Relaxed point defects in Cs4InGa3Se8 (Cc)

Each is one defect in a periodic cell, named by the atoms that it adds and removes. Nearby atoms may have rearranged, and its site needn't be the most stable one. Unless it was free, the lattice is the bulk crystal's, which may come from another functional.

In in place of one Se atom (Cs16Ga12In5Se31, charge -3), loosely relaxed in r2SCAN:
64
Lattice="11.282 0 -0.0163 0 11.2821 0 -2.8354 0 16.7891" pbc="T T T"
Se 10.844 7.265 0.96
Se 4.973 2.128 1.241
Se 2.105 10.842 1.176
Se 7.82 4.984 1.299
Cs 10.605 2.153 1.765
Cs 2.257 4.885 1.757
Cs 5.071 7.555 1.806
Cs 7.642 10.78 1.779
Ga 9.371 6.337 2.582
Ga 3.559 0.763 2.656
In 0.292 9.295 2.848
In 6.791 3.128 3.083
Se 7.962 7.885 3.847
Se 2.109 2.192 4.027
Se 2.284 7.622 4.034
Se 4.768 10.419 3.978
Se -0.675 4.923 4.172
Se 5.115 4.798 4.423
Se 9.782 0.151 4.681
Ga 0.775 6.436 5.373
In 8.048 2.176 5.517
Ga 9.013 9.33 5.525
Ga 6.063 0.481 5.633
Ga 3.555 3.415 5.563
Cs 1.893 10.486 6.153
Cs 4.677 7.598 6.527
Cs 8.006 5.633 6.608
Se -0.579 7.957 6.841
Cs -0.007 2.421 6.94
Se 2.151 5.04 6.934
Se 7.242 9.831 7.122
Se 4.285 1.756 7.169
Se 9.082 3.564 9.645
Se 3.42 9.209 9.639
Se 0.749 0.543 9.774
Se 6.384 6.217 9.752
Cs 6.341 0.702 9.895
Cs 0.71 6.418 10.043
Cs 9.175 9.147 10.02
Cs 3.523 3.545 10.089
In -0.734 2.106 11.248
Ga 7.786 4.872 11.222
In 4.908 7.777 11.22
Ga 2.156 10.51 11.242
Se 3.537 0.723 12.524
Se 6.309 3.481 12.517
Se 9.164 6.374 12.509
Se 9.068 0.549 12.639
Se 0.823 3.616 12.637
Se 3.427 6.223 12.646
Se 0.67 9.163 12.572
Se 6.467 9.248 12.643
Ga 7.741 2.11 13.89
Ga -0.745 4.94 13.899
Ga 2.105 7.775 13.919
Ga 4.909 10.577 13.903
Cs 6.296 6.281 14.936
Cs 0.725 0.75 15.007
Cs 3.571 3.52 15.152
Cs -2.044 9.149 15.175
Se 6.264 0.768 15.34
Se -2.132 3.518 15.333
Se 0.638 6.397 15.334
Se 3.524 9.163 15.36

In in place of one Se atom (Cs16Ga12In5Se31, charge +2, atomic moments summing to 0.5 μB), loosely relaxed in r2SCAN:
64
Lattice="11.282 0 -0.0163 0 11.2821 0 -2.8354 0 16.7891" pbc="T T T"
Se 4.815 2.142 1.161
Se 7.927 5.048 1.261
Se 10.545 7.737 1.295
Cs 7.943 10.27 1.287
Se 2.164 10.75 1.403
Cs 10.66 2.181 1.484
Cs 4.856 7.815 1.639
Cs 2.151 4.983 1.697
In 6.44 3.486 2.644
Ga 3.599 0.854 2.798
Ga 9.213 6.399 2.83
In 0.564 9.328 2.87
Se 5.3 10.777 3.966
Se 10.573 4.894 4.131
Se 7.653 7.746 4.076
In 7.766 1.355 4.175
Se 2.094 2.093 4.172
Se 2.137 7.84 4.259
Se 10.089 10.908 4.3
Se 5.081 4.865 4.352
Ga 3.519 3.468 5.508
Ga 0.65 6.387 5.479
Ga 8.987 9.084 5.533
Ga 6.051 0.429 6.069
Cs 7.898 5.11 6.694
Cs 4.814 7.602 6.734
Cs 1.995 10.541 6.662
Cs -0.442 2.329 6.872
Se 2.105 4.951 6.894
Se -0.742 7.82 6.934
Se 4.736 2.036 7.168
Se 7.482 10.165 7.184
Se 3.498 9.25 9.649
Se 9.094 3.56 9.668
Se 6.437 6.267 9.747
Se 0.783 0.626 9.758
Cs 0.706 6.358 10.146
Cs 3.525 3.561 10.22
Cs 9.185 9.156 10.227
Cs 6.359 0.717 10.263
Ga 7.806 4.901 11.23
Ga 2.168 10.53 11.222
In -0.714 2.128 11.284
In 4.939 7.788 11.25
Se 3.514 0.743 12.537
Se 6.324 3.546 12.546
Se -2.098 6.385 12.54
Se 0.671 9.163 12.512
Se 3.448 6.221 12.637
Se 9.09 0.585 12.689
Se 0.843 3.622 12.673
Se 6.481 9.252 12.698
Ga 7.771 2.181 13.894
Ga -0.727 4.951 13.901
Ga 2.088 7.764 13.856
Ga 4.889 10.589 13.883
Cs 0.708 0.689 14.918
Cs 6.382 6.342 14.902
Cs 3.583 3.518 15.003
Cs -2.013 9.111 15.042
Se 6.263 0.815 15.303
Se 0.639 6.422 15.328
Se 3.454 9.177 15.309
Se -2.112 3.569 15.375

In in place of one Cs atom (Cs15Ga12In5Se32, charge +2), loosely relaxed in r2SCAN:
64
Lattice="11.282 0 -0.0163 0 11.2821 0 -2.8354 0 16.7891" pbc="T T T"
Se 10.58 7.813 1.132
Se 7.854 4.994 1.276
Se 2.143 10.784 1.339
Cs 10.574 2.102 1.474
Se 4.081 2.802 1.451
Cs 4.806 7.719 1.524
Cs 7.884 10.395 1.587
Ga 9.354 6.403 2.586
In 0.717 9.183 2.84
Ga 3.439 0.796 2.863
In 6.253 3.7 2.855
In 2.403 4.259 3.039
Se -0.144 4.917 3.738
Se 4.994 10.66 3.954
Se 7.817 2.099 4.076
Se 7.854 7.523 4.086
Se 2.34 7.744 4.248
Se 10.465 10.69 4.233
Se 4.584 5.092 4.369
Se 2.054 2.036 4.478
Ga 6.381 0.699 5.411
Ga 9.186 9.051 5.415
Ga 0.835 6.394 5.515
Ga 3.557 3.405 5.904
Cs 7.781 4.901 6.676
Cs 5.084 7.904 6.75
Cs 2.003 10.416 6.705
Cs -0.837 1.98 6.801
Se 7.703 10.457 6.815
Se -0.743 7.588 6.895
Se 5.109 2.044 7.057
Se 1.998 4.853 7.057
Se 0.794 0.59 9.732
Se 9.097 3.539 9.658
Se 6.443 6.251 9.719
Se 3.503 9.218 9.668
Cs 9.176 9.129 10.135
Cs 6.359 0.652 10.228
Cs 3.548 3.495 10.2
Cs 0.705 6.332 10.202
Ga 7.801 4.872 11.221
Ga 2.169 10.513 11.234
In -0.715 2.087 11.263
In 4.952 7.754 11.263
Se 3.524 0.724 12.541
Se 6.326 3.506 12.532
Se -2.096 6.352 12.525
Se 0.684 9.139 12.523
Se 9.082 0.555 12.674
Se 0.831 3.586 12.653
Se 3.461 6.207 12.663
Se 6.485 9.229 12.702
Ga 7.774 2.153 13.912
Ga -0.733 4.916 13.908
Ga 2.102 7.754 13.902
Ga 4.895 10.567 13.905
Cs 0.698 0.726 14.942
Cs 6.394 6.294 14.915
Cs 3.54 3.505 15.014
Cs -1.964 9.062 14.985
Se 6.238 0.798 15.321
Se 0.653 6.367 15.329
Se -2.098 3.525 15.389
Se 3.488 9.172 15.365

In in place of one Cs atom (Cs15Ga12In5Se32, charge +1, atomic moments summing to 0.6 μB), relaxed in r2SCAN:
64
Lattice="11.282 0 -0.0163 0 11.2821 0 -2.8354 0 16.7891" pbc="T T T"
Se 10.498 7.766 1.199
Se 7.824 5.023 1.318
Se 2.172 10.721 1.349
Se 4.375 2.575 1.369
Cs 10.653 2.177 1.534
Cs 4.843 7.669 1.561
Cs 7.871 10.444 1.63
Ga 9.268 6.393 2.738
Ga 3.489 0.809 2.833
In 2.434 4.527 2.801
In 0.71 9.13 2.831
In 6.318 3.579 2.854
Se -0.5 4.901 3.987
Se 4.95 10.623 4.021
Se 7.864 2.014 4.148
Se 7.77 7.666 4.136
Se 2.28 7.576 4.202
Se 2.058 2.158 4.307
Se 10.517 10.679 4.252
Se 4.749 5.041 4.376
Ga 6.348 0.682 5.455
Ga 0.713 6.331 5.539
Ga 9.179 9.101 5.467
Ga 3.542 3.443 5.779
Cs 7.837 4.923 6.598
Cs 2.09 10.464 6.615
Cs 5.052 7.854 6.714
Cs -0.745 2.051 6.753
Se 7.704 10.49 6.886
Se 5.008 2.031 7.036
Se 2.014 4.859 7.048
Se -0.709 7.691 6.957
Se 9.1 3.54 9.648
Se 0.801 0.589 9.72
Se 6.441 6.247 9.708
Se 3.495 9.212 9.662
Cs 9.173 9.14 10.126
Cs 6.352 0.66 10.193
Cs 3.544 3.497 10.165
Cs 0.71 6.337 10.182
In -0.711 2.085 11.246
Ga 7.797 4.87 11.206
In 4.953 7.749 11.249
Ga 2.168 10.515 11.225
Se 3.52 0.719 12.546
Se 6.322 3.506 12.524
Se -2.109 6.353 12.518
Se 0.686 9.151 12.531
Se 0.83 3.585 12.645
Se 9.085 0.553 12.661
Se 3.465 6.213 12.664
Se 6.482 9.222 12.699
Ga 7.77 2.147 13.9
Ga -0.731 4.924 13.894
Ga 2.1 7.756 13.903
Ga 4.901 10.568 13.909
Cs 6.389 6.285 14.941
Cs 0.694 0.715 14.96
Cs -2.005 9.069 15.044
Cs 3.542 3.503 15.05
Se 6.255 0.793 15.325
Se 0.641 6.381 15.323
Se -2.1 3.526 15.359
Se 3.493 9.171 15.359
